Relaxed surfaces of Cu2ZrTe3 (C2/m)

Miller indices refer to the conventional cell with roughly a = 20.5 Å, b = 4.1 Å, c = 7.4 Å, beta = 99.1°. A slab's termination, or an adsorbate's site, needn't be the most stable one. Unless it was free, the lattice is the bulk crystal's, which may come from another functional.

A (20-1) slab with H added as an adsorbate (Cu16HTe24Zr8), relaxed in r2SCAN with the first 24 atoms held:
49
Lattice="8.181 0 0 2.0452 11.6459 0 0 0 25.7209" pbc="T T F"
Te 2.045 7.323 6.24
Te 6.136 7.323 6.24
Te 2.045 3.256 6.615
Te 6.136 3.256 6.615
Zr 4.09 5.432 7
Zr 8.181 5.432 7
Te 4.09 10.735 7.145
Te 8.181 10.735 7.145
Cu 2.045 9.363 8.022
Cu 6.136 9.363 8.022
Cu 2.045 1.393 8.413
Cu 6.136 1.393 8.413
Cu 4.09 3.061 8.45
Cu 8.181 3.061 8.45
Cu 2.045 6.743 8.775
Cu 6.136 6.743 8.775
Te 4.09 5.401 9.702
Te 8.181 5.401 9.702
Zr 4.09 10.602 9.901
Zr 8.181 10.602 9.901
Te 4.09 1.197 10.208
Te 8.181 1.197 10.208
Te 2.045 8.702 10.533
Te 6.136 8.702 10.533
Te 2.045 3.749 12.68
Te 6.133 3.74 12.683
Te 4.089 11.202 13.021
Te 8.176 11.232 12.977
Zr 4.08 1.838 13.286
Zr 8.189 1.833 13.283
Te 8.179 7.024 13.516
Te 4.09 7.08 13.559
Cu 6.115 5.712 14.447
Cu 2.063 5.716 14.45
Cu 2.034 11.017 14.741
Cu 8.178 9.387 14.78
Cu 6.141 11.03 14.751
Cu 4.089 9.341 14.886
Cu 2.035 3.067 15.184
Cu 6.141 3.061 15.183
Te 4.088 1.685 16.044
Te 8.177 1.665 16.04
Zr 8.179 7.032 16.226
Zr 4.09 6.942 16.404
Te 1.997 9.229 16.592
Te 6.18 9.231 16.59
Te 1.991 5.062 16.969
Te 6.186 5.061 16.967
H 4.093 7.76 18.083

A (20-1) slab with CO added as an adsorbate (CCu16OTe24Zr8), relaxed in r2SCAN with the first 24 atoms held:
50
Lattice="8.181 0 0 2.0452 11.6459 0 0 0 25.7209" pbc="T T F"
Te 2.045 7.323 6.24
Te 6.136 7.323 6.24
Te 2.045 3.256 6.615
Te 6.136 3.256 6.615
Zr 4.09 5.432 7
Zr 8.181 5.432 7
Te 4.09 10.735 7.145
Te 8.181 10.735 7.145
Cu 2.045 9.363 8.022
Cu 6.136 9.363 8.022
Cu 2.045 1.393 8.413
Cu 6.136 1.393 8.413
Cu 4.09 3.061 8.45
Cu 8.181 3.061 8.45
Cu 2.045 6.743 8.775
Cu 6.136 6.743 8.775
Te 4.09 5.401 9.702
Te 8.181 5.401 9.702
Zr 4.09 10.602 9.901
Zr 8.181 10.602 9.901
Te 4.09 1.197 10.208
Te 8.181 1.197 10.208
Te 2.045 8.702 10.533
Te 6.136 8.702 10.533
Te 2.05 3.739 12.697
Te 6.131 3.737 12.699
Te 4.09 11.226 13.02
Te 8.182 11.241 13.005
Zr 4.088 1.831 13.318
Zr 8.183 1.835 13.315
Te 8.181 7.012 13.522
Te 4.09 7.051 13.488
Cu 2.082 5.705 14.464
Cu 6.098 5.704 14.464
Cu 4.09 9.343 14.794
Cu 8.181 9.366 14.751
Cu 2.048 11.029 14.786
Cu 6.133 11.027 14.787
Cu 2.046 3.052 15.196
Cu 6.135 3.051 15.196
Te 4.091 1.682 16.074
Te 8.18 1.685 16.073
Zr 8.181 7.01 16.219
Zr 4.091 6.967 16.259
Te 2.018 9.189 16.608
Te 6.162 9.188 16.608
Te 2.018 5.086 16.988
Te 6.163 5.086 16.988
C 4.09 7.351 18.574
O 4.09 7.507 19.696
